Relaxed structures: Fm-3m Li2S(111) on P63/mmc MoSe2(0001)

3 cells of Li2S(111) on 4 of MoSe2(0001), with [11-2] along [11-20]; the film is strained by −4.5% and −4.5% in the plane and +1.9% along its normal. The learned potential PET-MAD placed the film on the substrate, for up to three pairs of terminations. DFT then relaxed up to 6 Å on each side of the interface, with the rest of the substrate held and the rest of the film rigid, and the same atoms of each slab alone.

The interface (36 Li, 16 Mo, 18 S and 32 Se atoms), relaxed in r2SCAN+rVV10:
102
Lattice="6.6199 0 0 -3.31 5.733 0 0 0 57.6" pbc="T T F"
Se 1.66 0.955 6.858
Se 4.97 0.955 6.858
Se 0.005 3.822 6.858
Se 3.315 3.822 6.858
Mo 0.003 1.91 8.513
Mo 3.313 1.91 8.513
Mo -1.652 4.777 8.513
Mo 1.658 4.777 8.513
Se 1.657 0.954 10.162
Se 4.967 0.954 10.162
Se 0.002 3.821 10.162
Se 3.312 3.821 10.162
Se 0 1.911 13.446
Se 3.31 1.911 13.446
Se -1.655 4.777 13.446
Se 1.655 4.777 13.446
Mo 1.655 0.956 15.106
Mo 4.965 0.956 15.106
Mo 0 3.822 15.106
Mo 3.31 3.822 15.106
Se 0 1.911 16.765
Se 3.31 1.911 16.765
Se -1.655 4.777 16.765
Se 1.655 4.777 16.765
Se 1.655 0.956 20.009
Se 4.965 0.956 20.009
Se 0 3.822 20.009
Se 3.31 3.822 20.009
Mo 0 1.911 21.669
Mo 3.31 1.911 21.669
Mo -1.655 4.777 21.669
Mo 1.655 4.777 21.669
Se 1.655 0.956 23.328
Se 4.965 0.956 23.328
Se 0 3.822 23.328
Se 3.31 3.822 23.328
Se 0.002 1.902 26.52
Se 3.312 1.905 26.521
Se -1.651 4.768 26.52
Se 1.657 4.77 26.519
Mo 1.657 0.946 28.175
Mo 4.968 0.949 28.174
Mo 0.003 3.812 28.175
Mo 3.314 3.815 28.175
Se 0.007 1.897 29.834
Se 3.308 1.902 29.831
Se -1.65 4.772 29.835
Se 1.658 4.771 29.821
Li 6.106 0.847 32.591
Li 2.796 2.745 32.59
Li -0.525 4.664 32.591
S 1.688 0.841 33.376
S 4.999 2.752 33.374
S 1.689 4.663 33.399
Li 3.894 0.843 34.26
Li 0.585 2.75 34.26
Li 3.897 4.662 34.26
Li 1.688 0.84 35.862
Li 4.998 2.751 35.862
Li 1.689 4.662 35.868
S 3.895 0.841 36.734
S 0.584 2.75 36.734
S 3.896 4.662 36.734
Li 6.102 0.84 37.595
Li 2.792 2.751 37.595
Li -0.518 4.662 37.595
Li 3.896 0.839 39.209
Li 0.586 2.75 39.209
Li 3.896 4.661 39.209
S 6.103 0.839 40.067
S 2.793 2.75 40.067
S -0.517 4.661 40.067
Li 1.688 0.84 40.925
Li 4.998 2.751 40.925
Li 1.688 4.662 40.925
Li 6.103 0.839 42.539
Li 2.793 2.75 42.539
Li -0.517 4.661 42.539
S 1.689 0.839 43.397
S 4.999 2.75 43.397
S 1.689 4.661 43.397
Li 3.895 0.84 44.255
Li 0.585 2.751 44.255
Li 3.895 4.662 44.255
Li 1.689 0.839 45.869
Li 5 2.75 45.869
Li 1.69 4.661 45.869
S 3.894 0.838 46.711
S 0.584 2.749 46.711
S 3.894 4.66 46.711
Li 6.099 0.838 47.575
Li 2.789 2.749 47.575
Li -0.521 4.66 47.575
Li 3.9 0.844 49.17
Li 0.59 2.755 49.17
Li 3.9 4.665 49.17
S 6.103 0.841 50.062
S 2.793 2.752 50.062
S -0.517 4.663 50.062
Li 1.688 0.841 50.805
Li 4.998 2.752 50.805
Li 1.688 4.663 50.805

The strained slab of Fm-3m Li2S(111) alone (36 Li and 18 S atoms), relaxed in r2SCAN+rVV10:
54
Lattice="6.6199 0 0 -3.31 5.733 0 0 0 32" pbc="T T F"
Li 6.103 0.838 6.932
Li 2.793 2.748 6.933
Li -0.516 4.662 6.936
S 1.69 0.838 7.673
S 5 2.749 7.673
S 1.691 4.659 7.675
Li 3.897 0.838 8.563
Li 0.586 2.748 8.562
Li 3.893 4.66 8.559
Li 1.689 0.841 10.155
Li 4.998 2.754 10.152
Li 1.688 4.664 10.154
S 3.894 0.84 11.017
S 0.584 2.752 11.017
S 3.894 4.662 11.017
Li 6.1 0.841 11.859
Li 2.79 2.752 11.859
Li -0.52 4.663 11.859
Li 3.894 0.84 13.473
Li 0.584 2.751 13.473
Li 3.894 4.662 13.473
S 6.101 0.841 14.331
S 2.791 2.752 14.331
S -0.519 4.662 14.331
Li 1.686 0.841 15.189
Li 4.996 2.752 15.189
Li 1.686 4.663 15.189
Li 6.101 0.84 16.803
Li 2.791 2.751 16.803
Li -0.519 4.662 16.803
S 1.688 0.841 17.66
S 4.997 2.752 17.66
S 1.688 4.662 17.66
Li 3.893 0.841 18.519
Li 0.583 2.752 18.519
Li 3.893 4.663 18.519
Li 1.688 0.84 20.133
Li 4.998 2.751 20.133
Li 1.688 4.662 20.133
S 3.892 0.84 20.975
S 0.582 2.751 20.975
S 3.892 4.662 20.975
Li 6.097 0.84 21.839
Li 2.787 2.751 21.839
Li -0.523 4.662 21.839
Li 3.898 0.845 23.433
Li 0.588 2.756 23.433
Li 3.898 4.667 23.433
S 6.101 0.843 24.326
S 2.791 2.754 24.326
S -0.519 4.665 24.326
Li 1.686 0.842 25.068
Li 4.996 2.753 25.068
Li 1.686 4.664 25.068
